Relaxed structures from a DFT study of these cases:
- solid Mo(iPr-amd)(C5Me5)(NtBu); molecular crystal, 4 formula units per primitive cell
- gaseous Mo(iPr-amd)(C5Me5)(NtBu); 4 formula units per primitive cell

They can include metastable forms, forms that only their symmetry keeps from distorting, and reference structures, such as a clean host or a free molecule. Many lattices were held, and may come from another functional.

The crystal (MoC22H41N3), relaxed in rev-vdW-DF2 with the lattice free:
{"group": "P2_12_12_1", "cell": {"a": 9.015, "b": 14.758, "c": 17.238}, "sites": [["C", "4a", 0.0412, 0.4156, 0.2776], ["C", "4a", 0.0595, 0.5097, 0.7934], ["C", "4a", 0.0705, 0.3344, 0.8173], ["C", "4a", 0.0821, 0.6225, 0.288], ["C", "4a", 0.1018, 0.0237, 0.6888], ["C", "4a", 0.1187, 0.52, 0.9783], ["C", "4a", 0.1316, 0.3092, 0.5207], ["C", "4a", 0.1365, 0.423, 0.7929], ["C", "4a", 0.1417, 0.6795, 0.8075], ["C", "4a", 0.1552, 0.9978, 0.9987], ["C", "4a", 0.1681, 0.5824, 0.7861], ["C", "4a", 0.1718, 0.6666, 0.5051], ["C", "4a", 0.1733, 0.0086, 0.9104], ["C", "4a", 0.178, 0.5143, 0.0595], ["C", "4a", 0.1855, 0.273, 0.1187], ["C", "4a", 0.1888, 0.4614, 0.2838], ["C", "4a", 0.1949, 0.3487, 0.0589], ["C", "4a", 0.2077, 0.5562, 0.2882], ["C", "4a", 0.2156, 0.7486, 0.132], ["C", "4a", 0.2267, 0.6771, 0.0685], ["C", "4a", 0.2284, 0.0683, 0.3786], ["C", "4a", 0.244, 0.1014, 0.8931], ["H", "4a", 0.0013, 0.6053, 0.3338], ["H", "4a", 0.0158, 0.9333, 0.277], ["H", "4a", 0.0218, 0.6219, 0.2323], ["H", "4a", 0.0305, 0.7022, 0.7904], ["H", "4a", 0.0324, 0.9358, 0.1741], ["H", "4a", 0.0338, 0.3173, 0.5585], ["H", "4a", 0.0441, 0.8272, 0.7035], ["H", "4a", 0.0503, 0.5811, 0.9705], ["H", "4a", 0.0513, 0.4603, 0.9639], ["H", "4a", 0.0525, 0.3414, 0.2794], ["H", "4a", 0.0675, 0.3283, 0.8815], ["H", "4a", 0.0691, 0.664, 0.5398], ["H", "4a", 0.0792, 0.0495, 0.0219], ["H", "4a", 0.0878, 0.2813, 0.1562], ["H", "4a", 0.0921, 0.3463, 0.0235], ["H", "4a", 0.1086, 0.7443, 0.1623], ["H", "4a", 0.1105, 0.9304, 0.0131], ["H", "4a", 0.1173, 0.0667, 0.4055], ["H", "4a", 0.1189, 0.0391, 0.6268], ["H", "4a", 0.1208, 0.692, 0.2987], ["H", "4a", 0.1231, 0.3589, 0.4731], ["H", "4a", 0.1299, 0.2407, 0.4949], ["H", "4a", 0.1303, 0.6864, 0.0295], ["H", "4a", 0.1342, 0.2761, 0.7956], ["H", "4a", 0.1449, 0.8939, 0.4198], ["H", "4a", 0.1483, 0.0808, 0.722], ["H", "4a", 0.1507, 0.689, 0.8712], ["H", "4a", 0.1651, 0.6143, 0.4596], ["H", "4a", 0.1679, 0.963, 0.7025], ["H", "4a", 0.1737, 0.1561, 0.9161], ["H", "4a", 0.1783, 0.2065, 0.0897], ["H", "4a", 0.1788, 0.7332, 0.4765], ["H", "4a", 0.1949, 0.2616, 0.6746], ["H", "4a", 0.2095, 0.5235, 0.9355], ["H", "4a", 0.2143, 0.7259, 0.6552], ["H", "4a", 0.2148, 0.0615, 0.3155], ["H", "4a", 0.22, 0.8654, 0.8905], ["H", "4a", 0.2227, 0.7256, 0.7806], ["H", "4a", 0.2265, 0.817, 0.1071], ["H", "4a", 0.2363, 0.9943, 0.5274], ["H", "4a", 0.244, 0.8883, 0.3302], ["Mo", "4a", 0.1412, 0.4981, 0.6745], ["N", "4a", 0.0293, 0.004, 0.8739], ["N", "4a", 0.2026, 0.4368, 0.0978], ["N", "4a", 0.2188, 0.586, 0.1022]]}

A free molecule (22 C, 41 H, 1 Mo and 3 N atoms), relaxed in rev-vdW-DF2:
67
pbc="F F F"
H 4.142 0.141 0.601
H 4.239 1.324 1.933
H 3.093 1.587 0.587
H 1.246 1.827 2.345
H 2.44 1.509 3.644
H 0.957 0.523 3.522
H -1.37 -3.612 -1.175
H -2.876 -3.789 -0.235
H -2.425 -2.196 -0.911
H -2.697 -1.236 1.428
H -3.094 -2.861 2.066
H -1.773 -1.908 2.796
H -2.776 2.374 3.13
H -1.082 1.807 3.123
H -2.404 0.667 2.755
H -0.423 3.589 1.427
H -2.1 4.21 1.503
H -1.37 3.785 -0.072
H -3.697 0.892 0.55
H -4.063 2.597 0.954
H -3.272 2.19 -0.597
H 2.066 -2.591 2.879
H 0.454 -3.338 2.721
H 0.651 -1.803 3.6
H -1.925 2.053 -2.49
H -0.748 2.48 -3.752
H -0.539 3.093 -2.096
H 3.208 2.066 -1.512
H 1.766 3.096 -1.525
H 2.483 2.551 -3.058
H -1.962 -1.844 -3.075
H -2.594 -0.201 -2.874
H -1.671 -0.624 -4.333
H 3.921 -0.034 -1.699
H 3.562 -1.406 -2.769
H 3.269 -1.545 -1.022
H -0.097 -3.089 -2.988
H 1.644 -2.912 -3.296
H 1.06 -3.164 -1.637
H 2.958 -0.706 2.607
H -0.885 -3.709 1.253
N -1.029 1.155 0.491
N 1.532 -0.57 1.075
N -0.181 -1.857 0.556
C 3.555 0.823 1.231
C 1.735 1.039 2.94
C -2.033 -3.116 -0.453
C -2.271 -2.161 1.848
C -2.059 1.703 2.63
C -1.429 3.502 0.989
C -3.333 1.928 0.47
C 0.996 -2.385 2.73
C -0.855 2.219 -2.683
C 2.25 2.242 -2.021
C -1.735 -0.782 -3.239
C 3.213 -0.853 -1.88
C 0.833 -2.659 -2.591
C 2.467 0.076 1.995
C -1.292 -2.768 0.834
C -1.951 2.062 1.135
C 0.784 -1.615 1.451
C -0.037 1.006 -2.352
C 1.377 1.023 -2.009
C -0.459 -0.369 -2.567
C 1.822 -0.346 -2.095
C 0.729 -1.175 -2.425
Mo 0.058 0.084 -0.37
